Relaxed structures: I4/mmm SrGa4(101) on I-42d MgGeAs2(110)

4 cells of SrGa4(101) on 2 of MgGeAs2(110), with [010] along [1-10]; the film is strained by −3.9% and −4.6% in the plane and +4.5% along its normal. The learned potential PET-MAD placed the film on the substrate, for up to three pairs of terminations. DFT then relaxed up to 6 Å on each side of the interface, with the rest of the substrate held and the rest of the film rigid, and the same atoms of each slab alone.

The interface (44 As, 48 Ga, 22 Ge, 22 Mg and 12 Sr atoms), relaxed in r2SCAN+rVV10:
148
Lattice="5.0837 6.695 0 -8.8169 6.695 0 0 0 48" pbc="T T F"
As -6.349 7.33 6.574
As 0.602 7.33 6.574
As -1.731 4.189 6.944
As -3.597 10.884 6.944
Mg -6.001 9.782 7.348
Mg 0.949 9.782 7.348
Ge -8.328 6.536 7.439
Ge -1.378 6.536 7.439
As -1.062 0.876 8.951
Mg -5.393 6.704 8.97
Mg 1.557 6.704 8.97
As -2.928 7.571 8.951
Ge -0.911 3.312 9.066
Ge -2.778 10.007 9.066
As 1.388 4.115 9.234
As -0.479 10.809 9.234
As -2.069 4.086 11.086
As -3.935 10.781 11.086
Ge -4.387 3.351 11.212
Mg -1.876 6.686 11.202
Mg 5.074 6.686 11.202
Ge -6.253 10.046 11.212
As -6.366 7.608 11.27
As 0.585 7.608 11.27
As -5.448 4.267 13.196
As 1.503 4.267 13.196
Mg -0.933 3.348 13.3
Ge -5.342 6.695 13.3
Ge 1.609 6.695 13.3
Mg -2.8 10.043 13.3
As -3.031 7.449 13.404
As 3.919 7.449 13.404
As -6.507 7.449 15.298
As 0.444 7.449 15.298
Ge 0 0 15.402
Mg -4.408 3.348 15.402
Mg 2.542 3.348 15.402
Ge -1.867 6.695 15.402
As -1.973 4.267 15.506
As -3.839 10.962 15.506
As -1.039 0.92 17.399
As -2.906 7.614 17.399
Ge -0.933 3.348 17.503
Mg -5.342 6.695 17.503
Mg 1.609 6.695 17.503
Ge -2.8 10.043 17.503
As 1.377 4.102 17.607
As -0.49 10.797 17.607
As -2.098 4.102 19.501
As -3.965 10.797 19.501
Mg 0 0 19.605
Ge -4.408 3.348 19.605
Ge 2.542 3.348 19.605
Mg -1.867 6.695 19.605
As -6.381 7.614 19.709
As 0.569 7.614 19.709
As -5.448 4.267 21.603
As 1.503 4.267 21.603
Mg -0.933 3.348 21.706
Ge -5.342 6.695 21.706
Ge 1.609 6.695 21.706
Mg -2.8 10.043 21.706
As -3.031 7.449 21.81
As 3.919 7.449 21.81
As 0.4 7.412 23.695
As -6.497 7.513 23.67
Ge 0.018 0.048 23.819
Mg 2.566 3.412 23.845
Ge -1.903 6.646 23.801
As -2.022 4.229 23.877
Mg 0.613 10.014 23.859
As -3.798 11.003 23.926
As -1.114 0.962 25.775
Mg -5.4 6.671 25.847
As -2.901 7.578 25.84
Ge -0.897 3.42 25.868
Mg 1.572 6.709 25.879
Ge -2.845 10.004 25.938
As 1.427 4.058 26.145
As -0.496 10.792 26.105
Mg -1.294 7.097 27.835
Mg -4.015 12.953 27.829
As -1.811 4.435 27.855
As -6.642 7.099 28.036
As -4.184 10.301 28.01
Ge -4.147 3.66 28.143
As 1.187 7.935 28.153
Ge -6.604 9.528 28.172
Sr -1.833 10.882 29.846
Sr 1.289 5.574 29.906
Sr -4.31 7.48 29.917
Sr -1.315 2.269 29.96
Ga -1.26 7.71 30.683
Ga -3.873 4.268 30.8
Ga 4.359 6.006 30.783
Ga 1.879 2.667 30.861
Ga -1.696 5.335 31.481
Ga -7.359 7.007 31.524
Ga 0.85 8.62 31.604
Ga -4.764 10.378 31.598
Ga -5.462 5.624 32.339
Ga 0.133 3.887 32.371
Ga 2.701 7.216 32.428
Ga -2.903 8.973 32.387
Ga -3.206 6.539 33.139
Ga -0.109 1.463 33.18
Ga 2.417 4.8 33.175
Ga -0.668 9.896 33.186
Sr -2.625 3.412 34.123
Sr -0.108 6.754 34.087
Sr -5.752 8.421 34.125
Sr -3.222 11.802 34.103
Ga 0.508 3.668 35.076
Ga -5.165 5.342 35.062
Ga 3.051 7.006 35.082
Ga -2.612 8.7 35.066
Ga 0.238 1.241 35.81
Ga 2.78 4.588 35.81
Ga -2.9 6.262 35.81
Ga -0.358 9.61 35.81
Ga -1.087 4.879 36.684
Ga -6.767 6.553 36.684
Ga 1.455 8.226 36.684
Ga -4.225 9.9 36.684
Ga -1.369 2.454 37.427
Ga 1.173 5.802 37.427
Ga -4.506 7.476 37.427
Ga -1.965 10.823 37.427
Sr 1.754 2.722 38.332
Sr -3.925 4.396 38.332
Sr 4.296 6.07 38.332
Sr -1.383 7.744 38.332
Ga -0.756 4.625 39.321
Ga -6.436 6.299 39.321
Ga 1.786 7.973 39.321
Ga -3.894 9.647 39.321
Ga -1.012 2.181 40.16
Ga 1.53 5.529 40.16
Ga -4.149 7.202 40.16
Ga -1.607 10.55 40.16
Ga -2.334 5.826 41.009
Ga -8.013 7.499 41.009
Ga 0.208 9.173 41.009
Ga -5.471 10.847 41.009
Ga -2.683 3.454 41.463
Ga -0.141 6.802 41.463
Ga -5.821 8.476 41.463
Ga -3.279 11.823 41.463

The strained slab of I4/mmm SrGa4(101) alone (48 Ga and 12 Sr atoms), relaxed in r2SCAN+rVV10:
60
Lattice="5.0837 6.695 0 -8.8169 6.695 0 0 0 25.6" pbc="T T F"
Sr -1.263 2.366 7.111
Sr 1.279 5.714 7.111
Sr -4.4 7.387 7.111
Sr -1.86 10.736 7.111
Ga 1.826 2.66 7.748
Ga -3.854 4.334 7.748
Ga 4.368 6.008 7.75
Ga -1.311 7.682 7.75
Ga -1.666 5.311 8.522
Ga -7.345 6.985 8.522
Ga 0.877 8.659 8.522
Ga -4.803 10.332 8.523
Ga 0.17 3.915 9.462
Ga -5.509 5.589 9.462
Ga 2.713 7.263 9.462
Ga -2.967 8.937 9.463
Ga -0.081 1.468 10.141
Ga 2.46 4.815 10.142
Ga -3.218 6.489 10.141
Ga -0.676 9.837 10.141
Sr -2.652 3.421 11.136
Sr -0.111 6.769 11.135
Sr -5.79 8.442 11.135
Sr -3.248 11.79 11.135
Ga 0.478 3.685 12.125
Ga -5.202 5.359 12.126
Ga 3.02 7.033 12.126
Ga -2.66 8.707 12.126
Ga 0.184 1.271 12.806
Ga 2.726 4.619 12.806
Ga -2.954 6.292 12.806
Ga -0.412 9.64 12.806
Ga -1.141 4.909 13.679
Ga -6.821 6.583 13.679
Ga 1.4 8.257 13.679
Ga -4.279 9.93 13.679
Ga -1.423 2.485 14.423
Ga 1.119 5.832 14.423
Ga -4.561 7.506 14.423
Ga -2.019 10.853 14.423
Sr 1.7 2.752 15.327
Sr -3.979 4.426 15.327
Sr 4.242 6.1 15.327
Sr -1.437 7.774 15.327
Ga -0.811 4.655 16.317
Ga -6.49 6.329 16.317
Ga 1.731 8.003 16.317
Ga -3.948 9.677 16.317
Ga -1.066 2.211 17.155
Ga 1.476 5.559 17.155
Ga -4.203 7.232 17.155
Ga -1.661 10.58 17.155
Ga -2.388 5.856 18.004
Ga -8.068 7.529 18.004
Ga 0.154 9.203 18.004
Ga -5.526 10.877 18.004
Ga -2.737 3.484 18.459
Ga -0.196 6.832 18.459
Ga -5.875 8.506 18.459
Ga -3.333 11.853 18.459

The interface (44 As, 48 Ga, 22 Ge, 22 Mg and 12 Sr atoms), relaxed in r2SCAN+rVV10:
148
Lattice="5.0837 6.695 0 -8.8169 6.695 0 0 0 48" pbc="T T F"
As -6.349 7.33 6.694
As 0.602 7.33 6.694
As -1.731 4.189 7.065
As -3.597 10.884 7.065
Mg -6.001 9.782 7.469
Mg 0.949 9.782 7.469
Ge -8.328 6.536 7.56
Ge -1.378 6.536 7.56
As -1.062 0.876 9.072
Mg -5.393 6.704 9.091
Mg 1.557 6.704 9.091
As -2.928 7.571 9.072
Ge -0.911 3.312 9.187
Ge -2.778 10.007 9.187
As 1.388 4.115 9.354
As -0.479 10.809 9.354
As -2.069 4.086 11.206
As -3.935 10.781 11.206
Ge -4.387 3.351 11.333
Mg -1.876 6.686 11.323
Mg 5.074 6.686 11.323
Ge -6.253 10.046 11.333
As -6.366 7.608 11.39
As 0.585 7.608 11.39
As -5.448 4.267 13.317
As 1.503 4.267 13.317
Mg -0.933 3.348 13.421
Ge -5.342 6.695 13.421
Ge 1.609 6.695 13.421
Mg -2.8 10.043 13.421
As -3.031 7.449 13.525
As 3.919 7.449 13.525
As -6.507 7.449 15.418
As 0.444 7.449 15.418
Ge 0 0 15.522
Mg -4.408 3.348 15.522
Mg 2.542 3.348 15.522
Ge -1.867 6.695 15.522
As -1.973 4.267 15.626
As -3.839 10.962 15.626
As -1.039 0.92 17.52
As -2.906 7.614 17.52
Ge -0.933 3.348 17.624
Mg -5.342 6.695 17.624
Mg 1.609 6.695 17.624
Ge -2.8 10.043 17.624
As 1.377 4.102 17.728
As -0.49 10.797 17.728
As -2.098 4.102 19.622
As -3.965 10.797 19.622
Mg 0 0 19.725
Ge -4.408 3.348 19.725
Ge 2.542 3.348 19.725
Mg -1.867 6.695 19.725
As -6.381 7.614 19.829
As 0.569 7.614 19.829
As -5.448 4.267 21.723
As 1.503 4.267 21.723
Mg -0.933 3.348 21.827
Ge -5.342 6.695 21.827
Ge 1.609 6.695 21.827
Mg -2.8 10.043 21.827
As -3.031 7.449 21.931
As 3.919 7.449 21.931
As -6.494 7.466 23.816
As 0.419 7.466 23.797
Ge 0.01 0.032 23.938
Mg -4.391 3.359 23.924
Ge -1.881 6.7 23.94
Mg -6.248 10.044 23.908
As -1.961 4.274 24.04
As -3.824 10.998 24.036
As -1.121 0.928 25.899
Mg 1.572 6.612 25.928
Ge -0.924 3.365 26.043
Mg -5.352 6.779 26.049
As -2.874 7.664 25.962
Ge -2.722 10.089 25.998
As 1.405 4.02 26.131
As -5.503 4.187 26.118
As -2.072 4.319 28.013
As -3.989 10.709 28.02
As 0.744 7.626 28.137
Ge 0.665 10.043 28.141
Ge 2.457 3.251 28.195
Mg 4.819 6.699 28.187
Mg -1.775 6.952 28.235
As -6.621 7.507 28.206
Ga -0.481 3.978 29.945
Ga 2.276 7.184 29.945
Ga -3.005 9.422 29.873
Ga -5.691 6.161 30.025
Ga 2.027 4.689 30.241
Ga -0.666 10.297 30.25
Ga -0.584 1.596 30.532
Ga -3.439 6.994 30.514
Ga -4.909 10.364 31.512
Ga -1.802 5.519 31.552
Ga -7.555 7.118 31.626
Ga 0.819 8.787 31.552
Ga -2.531 11.316 31.943
Ga 0.568 6.255 31.985
Ga -2.012 3.039 32.158
Ga -5.194 7.956 32.175
Sr 1.082 3.228 33.149
Sr -4.57 4.945 33.153
Sr 3.59 6.562 33.162
Sr -2.022 8.325 33.158
Ga -4.588 10.21 34.137
Ga -1.449 5.196 34.154
Ga -7.132 6.85 34.194
Ga 1.093 8.53 34.154
Ga -1.728 2.754 34.806
Ga 0.812 6.1 34.767
Ga -4.854 7.78 34.806
Ga -2.321 11.126 34.751
Ga 0.061 1.392 35.727
Ga 2.603 4.739 35.727
Ga -3.077 6.413 35.727
Ga -0.535 9.76 35.727
Ga -3.357 3.991 36.387
Ga -0.815 7.339 36.387
Ga -6.494 9.013 36.387
Ga -3.952 12.36 36.387
Sr -0.231 4.261 37.377
Sr -5.911 5.935 37.377
Sr 2.311 7.609 37.377
Sr -3.369 9.282 37.377
Ga 0.328 1.197 38.367
Ga 2.87 4.544 38.367
Ga -2.809 6.218 38.367
Ga -0.268 9.566 38.367
Ga -3.069 3.777 39.016
Ga -0.527 7.124 39.016
Ga -6.207 8.798 39.016
Ga -3.665 12.146 39.016
Ga -1.228 2.38 39.995
Ga 1.314 5.728 39.995
Ga -4.365 7.402 39.995
Ga -1.823 10.749 39.995
Ga 0.962 3.358 40.774
Ga -4.718 5.032 40.774
Ga 3.503 6.705 40.774
Ga -2.176 8.379 40.774
Sr -1.615 5.31 41.379
Sr -7.294 6.984 41.379
Sr 0.927 8.658 41.379
Sr -4.752 10.332 41.379

The strained slab of I4/mmm SrGa4(101) alone (48 Ga and 12 Sr atoms), relaxed in r2SCAN+rVV10:
60
Lattice="5.0837 6.695 0 -8.8169 6.695 0 0 0 25.6" pbc="T T F"
Ga -0.191 4.249 7.136
Ga -5.871 5.923 7.136
Ga 2.35 7.597 7.136
Ga -3.329 9.27 7.136
Ga -0.526 1.863 7.561
Ga 2.017 5.211 7.561
Ga -3.663 6.885 7.561
Ga -1.121 10.232 7.561
Ga -1.869 5.514 8.428
Ga -7.548 7.187 8.428
Ga 0.673 8.861 8.428
Ga -5.006 10.535 8.428
Ga -2.093 3.047 9.255
Ga 0.449 6.395 9.254
Ga -5.23 8.068 9.255
Ga -2.688 11.416 9.255
Sr 1.062 3.293 10.296
Sr -4.618 4.967 10.296
Sr 3.604 6.641 10.296
Sr -2.076 8.314 10.297
Ga -1.503 5.243 11.156
Ga -7.183 6.917 11.156
Ga 1.039 8.591 11.156
Ga -4.641 10.265 11.155
Ga -1.776 2.812 11.894
Ga 0.765 6.16 11.893
Ga -4.914 7.834 11.894
Ga -2.372 11.181 11.894
Ga 0.036 1.43 12.805
Ga 2.578 4.777 12.805
Ga -3.101 6.451 12.805
Ga -0.559 9.798 12.805
Ga -3.381 4.029 13.465
Ga -0.839 7.377 13.465
Ga -6.519 9.05 13.465
Ga -3.977 12.398 13.465
Sr -0.255 4.299 14.454
Sr -5.935 5.973 14.454
Sr 2.286 7.647 14.454
Sr -3.393 9.32 14.454
Ga 0.304 1.235 15.445
Ga 2.846 4.582 15.445
Ga -2.834 6.256 15.445
Ga -0.292 9.604 15.445
Ga -3.093 3.815 16.094
Ga -0.551 7.162 16.094
Ga -6.231 8.836 16.094
Ga -3.689 12.183 16.094
Ga -1.252 2.418 17.073
Ga 1.29 5.766 17.073
Ga -4.389 7.439 17.073
Ga -1.848 10.787 17.073
Ga 0.937 3.396 17.852
Ga -4.742 5.069 17.852
Ga 3.479 6.743 17.852
Ga -2.2 8.417 17.852
Sr -1.639 5.348 18.457
Sr -7.318 7.022 18.457
Sr 0.903 8.696 18.457
Sr -4.776 10.37 18.457

The interface (44 As, 48 Ga, 22 Ge, 22 Mg and 12 Sr atoms), relaxed in r2SCAN+rVV10:
148
Lattice="5.0837 6.695 0 -8.8169 6.695 0 0 0 48" pbc="T T F"
As -6.349 7.33 6.607
As 0.602 7.33 6.607
As -1.731 4.189 6.977
As -3.597 10.884 6.977
Mg -6.001 9.782 7.381
Mg 0.949 9.782 7.381
Ge -8.328 6.536 7.472
Ge -1.378 6.536 7.472
As -1.062 0.876 8.984
Mg -5.393 6.704 9.003
Mg 1.557 6.704 9.003
As -2.928 7.571 8.984
Ge -0.911 3.312 9.099
Ge -2.778 10.007 9.099
As 1.388 4.115 9.267
As -0.479 10.809 9.267
As -2.069 4.086 11.119
As -3.935 10.781 11.119
Ge -4.387 3.351 11.245
Mg -1.876 6.686 11.235
Mg 5.074 6.686 11.235
Ge -6.253 10.046 11.245
As -6.366 7.608 11.303
As 0.585 7.608 11.303
As -5.448 4.267 13.229
As 1.503 4.267 13.229
Mg -0.933 3.348 13.333
Ge -5.342 6.695 13.333
Ge 1.609 6.695 13.333
Mg -2.8 10.043 13.333
As -3.031 7.449 13.437
As 3.919 7.449 13.437
As -6.507 7.449 15.331
As 0.444 7.449 15.331
Ge 0 0 15.435
Mg -4.408 3.348 15.435
Mg 2.542 3.348 15.435
Ge -1.867 6.695 15.435
As -1.973 4.267 15.539
As -3.839 10.962 15.539
As -1.039 0.92 17.432
As -2.906 7.614 17.432
Ge -0.933 3.348 17.536
Mg -5.342 6.695 17.536
Mg 1.609 6.695 17.536
Ge -2.8 10.043 17.536
As 1.377 4.102 17.64
As -0.49 10.797 17.64
As -2.098 4.102 19.534
As -3.965 10.797 19.534
Mg 0 0 19.638
Ge -4.408 3.348 19.638
Ge 2.542 3.348 19.638
Mg -1.867 6.695 19.638
As -6.381 7.614 19.742
As 0.569 7.614 19.742
As -5.448 4.267 21.636
As 1.503 4.267 21.636
Mg -0.933 3.348 21.739
Ge -5.342 6.695 21.739
Ge 1.609 6.695 21.739
Mg -2.8 10.043 21.739
As -3.031 7.449 21.843
As 3.919 7.449 21.843
As -6.52 7.442 23.734
As 0.455 7.463 23.736
Mg -4.379 3.353 23.832
Ge -1.856 6.711 23.832
Ge 5.077 6.692 23.833
Mg -6.258 10.035 23.84
As -1.944 4.289 23.967
As -3.83 10.963 23.954
As -1.027 0.969 25.823
As -3.02 7.614 25.761
Ge -0.832 3.39 25.936
Mg -5.424 6.619 25.933
Mg 1.593 6.745 25.969
Ge -2.786 10.04 25.951
As 1.476 4.151 26.06
As -0.461 10.705 26.068
As -3.91 11.027 27.925
Mg 0.096 0.261 28.032
As -2.137 3.932 27.981
Mg -2.13 6.665 27.98
Ge 2.533 3.381 28.143
Ge 0.579 9.901 28.134
As 0.336 7.432 28.155
As -6.174 7.65 28.199
Ga -1.135 2.413 29.655
Ga -4.384 7.142 29.743
Ga -2.198 10.663 29.723
Ga 1.364 5.955 29.783
Ga -4.964 4.796 30.111
Ga 0.952 3.557 30.189
Ga 3.594 6.748 30.361
Ga -2.311 8.311 30.394
Sr -1.767 5.303 31.296
Sr -7.328 7.041 31.307
Sr 0.781 8.66 31.352
Sr -4.92 10.389 31.362
Ga -1.214 2.293 32.298
Ga 1.343 5.647 32.417
Ga -4.315 7.308 32.371
Ga -1.857 10.649 32.369
Ga -4.593 4.845 32.831
Ga 1.089 3.154 32.852
Ga 3.65 6.544 32.966
Ga -2.027 8.19 32.969
Ga -2.823 3.521 33.899
Ga -5.966 8.521 33.919
Ga -0.278 6.865 33.973
Ga -3.423 11.902 33.97
Ga -0.524 4.402 34.517
Ga -6.193 6.064 34.523
Ga 2.002 7.78 34.539
Ga -3.688 9.458 34.533
Sr 0.014 1.36 35.584
Sr 2.556 4.708 35.584
Sr -3.123 6.381 35.584
Sr -0.582 9.729 35.584
Ga -2.544 3.306 36.556
Ga -0.002 6.653 36.556
Ga -5.681 8.327 36.556
Ga -3.139 11.674 36.556
Ga -0.281 4.227 37.222
Ga -5.96 5.901 37.222
Ga 2.261 7.575 37.222
Ga -3.418 9.248 37.222
Ga 1.523 2.851 38.113
Ga -4.156 4.524 38.113
Ga 4.065 6.198 38.113
Ga -1.614 7.872 38.113
Ga -1.881 5.436 38.848
Ga -7.56 7.11 38.848
Ga 0.661 8.784 38.848
Ga -5.018 10.458 38.848
Sr -1.244 2.318 39.85
Sr 1.298 5.666 39.85
Sr -4.381 7.34 39.85
Sr -1.84 10.687 39.85
Ga 1.852 2.612 40.836
Ga -3.827 4.286 40.836
Ga 4.394 5.96 40.836
Ga -1.285 7.634 40.836
Ga -1.546 5.192 41.467
Ga -7.225 6.866 41.467
Ga 0.996 8.54 41.467
Ga -4.684 10.214 41.467

The strained slab of I4/mmm SrGa4(101) alone (48 Ga and 12 Sr atoms), relaxed in r2SCAN+rVV10:
60
Lattice="5.0837 6.695 0 -8.8169 6.695 0 0 0 25.6" pbc="T T F"
Ga -1.495 2.507 6.968
Ga 1.045 5.857 6.965
Ga -4.622 7.521 6.979
Ga -2.091 10.876 6.969
Ga 0.783 3.419 7.429
Ga -4.897 5.087 7.426
Ga 3.325 6.763 7.431
Ga -2.351 8.441 7.428
Sr -1.839 5.405 8.476
Sr -7.516 7.078 8.477
Sr 0.705 8.752 8.477
Sr -4.975 10.424 8.477
Ga -1.22 2.294 9.55
Ga 1.322 5.642 9.547
Ga -4.358 7.315 9.562
Ga -1.815 10.662 9.553
Ga 1.067 3.197 10.191
Ga -4.612 4.868 10.191
Ga 3.609 6.543 10.192
Ga -2.069 8.217 10.191
Ga -2.83 3.517 11.121
Ga -0.287 6.864 11.121
Ga -5.97 8.541 11.124
Ga -3.426 11.887 11.122
Ga -0.549 4.424 11.745
Ga -6.229 6.098 11.745
Ga 1.993 7.772 11.745
Ga -3.687 9.446 11.744
Sr 0.017 1.356 12.803
Sr 2.559 4.704 12.803
Sr -3.121 6.377 12.803
Sr -0.579 9.725 12.803
Ga -2.541 3.302 13.775
Ga 0.001 6.649 13.775
Ga -5.678 8.323 13.775
Ga -3.136 11.67 13.775
Ga -0.278 4.223 14.441
Ga -5.958 5.897 14.441
Ga 2.264 7.571 14.441
Ga -3.416 9.244 14.441
Ga 1.526 2.846 15.332
Ga -4.153 4.52 15.332
Ga 4.068 6.194 15.332
Ga -1.611 7.868 15.332
Ga -1.878 5.432 16.067
Ga -7.557 7.106 16.067
Ga 0.664 8.78 16.067
Ga -5.016 10.454 16.067
Sr -1.241 2.314 17.069
Sr 1.301 5.662 17.069
Sr -4.379 7.335 17.069
Sr -1.837 10.683 17.069
Ga 1.855 2.608 18.055
Ga -3.824 4.282 18.055
Ga 4.397 5.956 18.055
Ga -1.282 7.63 18.055
Ga -1.543 5.188 18.686
Ga -7.223 6.862 18.686
Ga 0.999 8.536 18.686
Ga -4.681 10.21 18.686
